Relaxed surfaces of Ca2PdGe3 (P6/mmm)

Miller indices refer to the conventional cell with roughly a = 8.6 Å, c = 4.2 Å. A slab's termination, or an adsorbate's site, needn't be the most stable one. Unless it was free, the lattice is the bulk crystal's, which may come from another functional.

A (0001) slab (8 Ca, 12 Ge and 4 Pd atoms), relaxed in RPBE with the first 4 atoms held:
24
Lattice="8.6522 0 0 -4.3261 7.493 0 0 0 23.6106" pbc="T T F"
Ca 0 0 11.805
Ca 4.326 0 11.805
Ca -2.163 3.747 11.805
Ca 2.163 3.747 11.805
Ca -2.163 3.747 7.99
Ca 2.163 3.747 7.99
Ge 2.223 1.218 9.638
Ge 6.429 1.218 9.638
Ge 0 2.374 9.632
Ge 4.326 5.119 9.632
Ge -2.103 6.276 9.638
Ge 2.103 6.276 9.638
Pd 4.326 2.594 9.691
Pd 0 4.899 9.691
Pd 4.326 2.418 13.826
Pd 0 5.075 13.826
Ge 2.116 1.3 13.919
Ge 6.536 1.3 13.919
Ge -2.21 6.193 13.919
Ge 2.21 6.193 13.919
Ge 0 2.628 14.103
Ge 4.326 4.865 14.103
Ca 4.326 0 15.561
Ca 0 0 15.658

A (0001) slab with H added as an adsorbate (8 Ca, 12 Ge, 1 H and 4 Pd atoms), relaxed in RPBE with the first 14 atoms held:
25
Lattice="8.6522 0 0 -4.3261 7.493 0 0 0 23.6106" pbc="T T F"
Ca 0 0 6.703
Ca 4.326 0 6.8
Ge 0 2.628 8.258
Ge 4.326 4.865 8.258
Ge 2.116 1.3 8.442
Ge 6.536 1.3 8.442
Ge -2.21 6.193 8.442
Ge 2.21 6.193 8.442
Pd 4.326 2.418 8.534
Pd 0 5.075 8.534
Ca 0 0 10.555
Ca 4.326 0 10.555
Ca -2.163 3.747 10.555
Ca 2.163 3.747 10.555
Ge 0 2.419 12.447
Pd 0 4.972 12.486
Ge 2.219 1.269 12.639
Ge 6.433 1.269 12.639
Pd 4.326 2.624 12.76
Ge -2.131 6.305 12.793
Ge 2.131 6.305 12.793
Ge 4.326 5.102 12.973
Ca -1.834 3.764 14.534
Ca 1.834 3.764 14.534
H 0 3.748 15.798

A (0001) slab with H added as an adsorbate (8 Ca, 12 Ge, 1 H and 4 Pd atoms), relaxed in RPBE with the first 14 atoms held:
25
Lattice="8.6522 0 0 -4.3261 7.493 0 0 0 23.6106" pbc="T T F"
Ca -2.163 3.747 6.74
Ca 2.163 3.747 6.74
Ge 2.223 1.218 8.388
Ge 6.429 1.218 8.388
Ge 0 2.374 8.382
Pd 4.326 2.594 8.441
Pd 0 4.899 8.441
Ge 4.326 5.119 8.382
Ge -2.103 6.276 8.388
Ge 2.103 6.276 8.388
Ca 0 0 10.555
Ca 4.326 0 10.555
Ca -2.163 3.747 10.555
Ca 2.163 3.747 10.555
Ge 2.151 1.292 12.405
Ge -2.175 6.201 12.405
Pd 4.377 2.411 12.573
Pd 0.051 5.082 12.573
Ge 0.047 2.607 12.837
Ge 4.373 4.886 12.837
Ge 6.565 1.28 12.918
Ge 2.239 6.213 12.918
Ca 4.055 0 14.485
Ca 0.382 0 14.625
H 2.252 0 15.83

A (0001) slab (8 Ca, 12 Ge and 4 Pd atoms), relaxed in RPBE with the first 14 atoms held:
24
Lattice="8.6522 0 0 -4.3261 7.493 0 0 0 23.6106" pbc="T T F"
Ca 0 0 6.703
Ca 4.326 0 6.8
Ge 0 2.628 8.258
Ge 4.326 4.865 8.258
Ge 2.116 1.3 8.442
Ge 6.536 1.3 8.442
Ge -2.21 6.193 8.442
Ge 2.21 6.193 8.442
Pd 4.326 2.418 8.534
Pd 0 5.075 8.534
Ca 0 0 10.555
Ca 4.326 0 10.555
Ca -2.163 3.747 10.555
Ca 2.163 3.747 10.555
Ge 2.217 1.213 12.707
Ge 6.435 1.213 12.707
Ge 0 2.376 12.744
Pd 4.326 2.587 12.664
Pd 0 4.893 12.679
Ge -2.102 6.27 12.736
Ge 2.102 6.27 12.736
Ge 4.326 5.115 12.752
Ca 2.165 3.733 14.381
Ca 6.487 3.733 14.381

A (0001) slab with N added as an adsorbate (8 Ca, 12 Ge, 1 N and 4 Pd atoms), relaxed in RPBE with the first 14 atoms held:
25
Lattice="8.6522 0 0 -4.3261 7.493 0 0 0 23.6106" pbc="T T F"
Ca -2.163 3.747 6.74
Ca 2.163 3.747 6.74
Ge 2.223 1.218 8.388
Ge 6.429 1.218 8.388
Ge 0 2.374 8.382
Pd 4.326 2.594 8.441
Pd 0 4.899 8.441
Ge 4.326 5.119 8.382
Ge -2.103 6.276 8.388
Ge 2.103 6.276 8.388
Ca 0 0 10.555
Ca 4.326 0 10.555
Ca -2.163 3.747 10.555
Ca 2.163 3.747 10.555
Pd 4.337 2.43 12.526
Pd 0.011 5.058 12.523
Ge 2.141 1.281 12.622
Ge -2.186 6.208 12.623
Ge 6.535 1.326 12.763
Ge 2.208 6.164 12.76
Ge 0.065 2.62 12.878
Ge 4.391 4.869 12.879
N 2.176 7.489 14.28
Ca -0.035 7.49 14.405
Ca -4.281 7.491 14.526

A (0001) slab with N added as an adsorbate (8 Ca, 12 Ge, 1 N and 4 Pd atoms), relaxed in RPBE with the first 14 atoms held:
25
Lattice="8.6522 0 0 -4.3261 7.493 0 0 0 23.6106" pbc="T T F"
Ca 0 0 6.703
Ca 4.326 0 6.8
Ge 0 2.628 8.258
Ge 4.326 4.865 8.258
Ge 2.116 1.3 8.442
Ge 6.536 1.3 8.442
Ge -2.21 6.193 8.442
Ge 2.21 6.193 8.442
Pd 4.326 2.418 8.534
Pd 0 5.075 8.534
Ca 0 0 10.555
Ca 4.326 0 10.555
Ca -2.163 3.747 10.555
Ca 2.163 3.747 10.555
Pd 4.326 2.607 12.604
Pd 0 4.916 12.715
Ge 4.326 5.107 12.728
Ge -2.118 6.25 12.663
Ge 2.118 6.25 12.663
Ge 2.306 1.188 12.761
Ge 6.346 1.188 12.761
Ge 0 2.229 13.006
N 0 3.409 14.479
Ca 2.195 3.74 14.532
Ca 6.457 3.74 14.532
